Relaxed structures from a DFT study of a free-standing 3.92 nm thick (111) film of Cu (Fm-3m); 19 atomic layers

They can include metastable forms, forms that only their symmetry keeps from distorting, and reference structures, such as a clean host or a free molecule. Many lattices were held, and may come from another functional.

A film (19 Cu atoms), relaxed in PBEsol:
19
Lattice="2.5284 0 0 1.2642 2.1896 0 0 0 52.2" pbc="T T F"
Cu 0.008 0.007 7.606
Cu 2.54 1.47 9.648
Cu 1.278 0.734 11.695
Cu 0.008 0.004 13.747
Cu 2.536 1.463 15.806
Cu 1.269 0.733 17.861
Cu 2.527 0.001 19.918
Cu 2.521 1.461 21.978
Cu 1.257 0.734 24.036
Cu 2.517 0.005 26.095
Cu 2.516 1.462 28.156
Cu 1.252 0.731 30.214
Cu 2.515 0.006 32.273
Cu 2.516 1.463 34.329
Cu 1.249 0.732 36.387
Cu 2.513 0.002 38.446
Cu 2.514 1.469 40.499
Cu 1.247 0.741 42.546
Cu 2.516 0.01 44.586

A film (19 Cu atoms), relaxed in PBEsol:
19
Lattice="2.5284 0 0 1.2642 2.1896 0 0 0 52.2" pbc="T T F"
Cu 0 0 7.57
Cu 2.528 1.46 9.607
Cu 1.264 0.73 11.652
Cu 0 0 13.708
Cu 2.528 1.46 15.773
Cu 1.264 0.73 17.841
Cu 0 0 19.905
Cu 2.528 1.46 21.973
Cu 1.264 0.73 24.034
Cu 0 0 26.1
Cu 2.528 1.46 28.166
Cu 1.264 0.73 30.227
Cu 0 0 32.295
Cu 2.528 1.46 34.359
Cu 1.264 0.73 36.427
Cu 0 0 38.492
Cu 2.528 1.46 40.548
Cu 1.264 0.73 42.593
Cu 0 0 44.63

A film (19 Cu atoms), relaxed in r2SCAN:
19
Lattice="2.5284 0 0 1.2642 2.1896 0 0 0 52.2" pbc="T T F"
Cu 0 0 7.542
Cu 2.528 1.46 9.59
Cu 1.264 0.73 11.648
Cu 0 0 13.713
Cu 2.528 1.46 15.784
Cu 1.264 0.73 17.85
Cu 0 0 19.919
Cu 2.528 1.46 21.981
Cu 1.264 0.73 24.043
Cu 0 0 26.1
Cu 2.528 1.46 28.157
Cu 1.264 0.73 30.219
Cu 0 0 32.281
Cu 2.528 1.46 34.35
Cu 1.264 0.73 36.416
Cu 0 0 38.487
Cu 2.528 1.46 40.552
Cu 1.264 0.73 42.61
Cu 0 0 44.658
